Relaxed structures: RbVBr6

A uniaxial stress strained RbVBr6 along [001]. Positive strain is tensile. Indices refer to the conventional cell of the ordered crystal (F-43m). The atoms and the rest of the lattice relaxed, so that the only stress is the imposed one.

RbVBr6 (F-43m), relaxed in vdW-DF-cx (SIESTA):
{"group": "F-43m", "cell": {"a": 10.017}, "sites": [["Br", "24g", 0.0071, 0.25, 0.75], ["Rb", "4a", 0, 0, 0], ["V", "4d", 0.25, 0.25, 0.75]]}

RbVBr6 (F-43m), +1.5% uniaxial strain along [001], relaxed in HSE06 (VASP):
{"group": "I-4m2", "cell": {"a": 7.448, "c": 10.749}, "sites": [["Br", "4f", 0, 0.5, 0.5245], ["Br", "8h", 0.2295, 0.2705, 0.75], ["Rb", "2a", 0, 0, 0], ["V", "2d", 0, 0.5, 0.75]]}

RbVBr6 (F-43m), +1.5% uniaxial strain along [001], relaxed in PBEsol (Quantum ESPRESSO):
{"group": "I-4m2", "cell": {"a": 7.155, "c": 10.324}, "sites": [["Br", "4f", 0, 0.5, 0.5146], ["Br", "8h", 0.2393, 0.2607, 0.75], ["Rb", "2a", 0, 0, 0], ["V", "2d", 0, 0.5, 0.75]]}

RbVBr6 (F-43m), +1.5% uniaxial strain along [001], relaxed in r2SCAN (VASP):
{"group": "I-4m2", "cell": {"a": 7.297, "c": 10.539}, "sites": [["Br", "4f", 0, 0.5, 0.518], ["Br", "8h", 0.236, 0.264, 0.75], ["Rb", "2a", 0, 0, 0], ["V", "2d", 0, 0.5, 0.75]]}

RbVBr6 (F-43m), +1.5% uniaxial strain along [001], relaxed in vdW-DF-cx (SIESTA):
{"group": "I-4m2", "cell": {"a": 7.043, "c": 10.169}, "sites": [["Br", "4f", 0, 0.5, 0.5098], ["Br", "8h", 0.2439, 0.2561, 0.75], ["Rb", "2a", 0, 0, 0], ["V", "2d", 0, 0.5, 0.75]]}

RbVBr6 (F-43m), +3% uniaxial strain along [001], relaxed in HSE06 (VASP):
{"group": "I-4m2", "cell": {"a": 7.395, "c": 10.908}, "sites": [["Br", "4f", 0, 0.5, 0.5274], ["Br", "8h", 0.2309, 0.2691, 0.75], ["Rb", "2a", 0, 0, 0], ["V", "2d", 0, 0.5, 0.75]]}

RbVBr6 (F-43m), +3% uniaxial strain along [001], relaxed in PBEsol (Quantum ESPRESSO):
{"group": "I-4m2", "cell": {"a": 7.119, "c": 10.476}, "sites": [["Br", "4f", 0, 0.5, 0.5174], ["Br", "8h", 0.2402, 0.2598, 0.75], ["Rb", "2a", 0, 0, 0], ["V", "2d", 0, 0.5, 0.75]]}

RbVBr6 (F-43m), +3% uniaxial strain along [001], relaxed in r2SCAN (VASP):
{"group": "I-4m2", "cell": {"a": 7.261, "c": 10.695}, "sites": [["Br", "4f", 0, 0.5, 0.5209], ["Br", "8h", 0.237, 0.263, 0.75], ["Rb", "2a", 0, 0, 0], ["V", "2d", 0, 0.5, 0.75]]}

RbVBr6 (F-43m), +3% uniaxial strain along [001], relaxed in vdW-DF-cx (SIESTA):
{"group": "I-4m2", "cell": {"a": 7.006, "c": 10.319}, "sites": [["Br", "4f", 0, 0.5, 0.5126], ["Br", "8h", 0.2449, 0.2551, 0.75], ["Rb", "2a", 0, 0, 0], ["V", "2d", 0, 0.5, 0.75]]}

RbVBr6 (F-43m), +4.5% uniaxial strain along [001], relaxed in HSE06 (VASP):
{"group": "I-4m2", "cell": {"a": 7.382, "c": 11.067}, "sites": [["Br", "4f", 0, 0.5, 0.5303], ["Br", "8h", 0.2312, 0.2688, 0.75], ["Rb", "2a", 0, 0, 0], ["V", "2d", 0, 0.5, 0.75]]}

RbVBr6 (F-43m), +4.5% uniaxial strain along [001], relaxed in PBEsol (Quantum ESPRESSO):
{"group": "I-4m2", "cell": {"a": 7.086, "c": 10.629}, "sites": [["Br", "4f", 0, 0.5, 0.5203], ["Br", "8h", 0.2412, 0.2588, 0.75], ["Rb", "2a", 0, 0, 0], ["V", "2d", 0, 0.5, 0.75]]}

RbVBr6 (F-43m), +4.5% uniaxial strain along [001], relaxed in r2SCAN (VASP):
{"group": "I-4m2", "cell": {"a": 7.229, "c": 10.851}, "sites": [["Br", "4f", 0, 0.5, 0.5237], ["Br", "8h", 0.2378, 0.2622, 0.75], ["Rb", "2a", 0, 0, 0], ["V", "2d", 0, 0.5, 0.75]]}

RbVBr6 (F-43m), +4.5% uniaxial strain along [001], relaxed in vdW-DF-cx (SIESTA):
{"group": "I-4m2", "cell": {"a": 6.977, "c": 10.469}, "sites": [["Br", "4f", 0, 0.5, 0.5154], ["Br", "8h", 0.2456, 0.2544, 0.75], ["Rb", "2a", 0, 0, 0], ["V", "2d", 0, 0.5, 0.75]]}

RbVBr6 (F-43m), +4.5% uniaxial strain along [001], other dimensions held, relaxed in HSE06 (VASP):
{"group": "I-4m2", "cell": {"a": 7.489, "c": 11.067}, "sites": [["Br", "4f", 0, 0.5, 0.5305], ["Br", "8h", 0.2282, 0.2718, 0.75], ["Rb", "2a", 0, 0, 0], ["V", "2d", 0, 0.5, 0.75]]}

RbVBr6 (F-43m), +4.5% uniaxial strain along [001], other dimensions held, relaxed in PBEsol (Quantum ESPRESSO):
{"group": "I-4m2", "cell": {"a": 7.192, "c": 10.629}, "sites": [["Br", "4f", 0, 0.5, 0.5207], ["Br", "8h", 0.238, 0.262, 0.75], ["Rb", "2a", 0, 0, 0], ["V", "2d", 0, 0.5, 0.75]]}

RbVBr6 (F-43m), +4.5% uniaxial strain along [001], other dimensions held, relaxed in r2SCAN (VASP):
{"group": "I-4m2", "cell": {"a": 7.342, "c": 10.851}, "sites": [["Br", "4f", 0, 0.5, 0.524], ["Br", "8h", 0.2346, 0.2654, 0.75], ["Rb", "2a", 0, 0, 0], ["V", "2d", 0, 0.5, 0.75]]}

RbVBr6 (F-43m), +4.5% uniaxial strain along [001], other dimensions held, relaxed in vdW-DF-cx (SIESTA):
{"group": "I-4m2", "cell": {"a": 7.084, "c": 10.469}, "sites": [["Br", "4f", 0, 0.5, 0.5157], ["Br", "8h", 0.2427, 0.2574, 0.75], ["Rb", "2a", 0, 0, 0], ["V", "2d", 0, 0.5, 0.75]]}
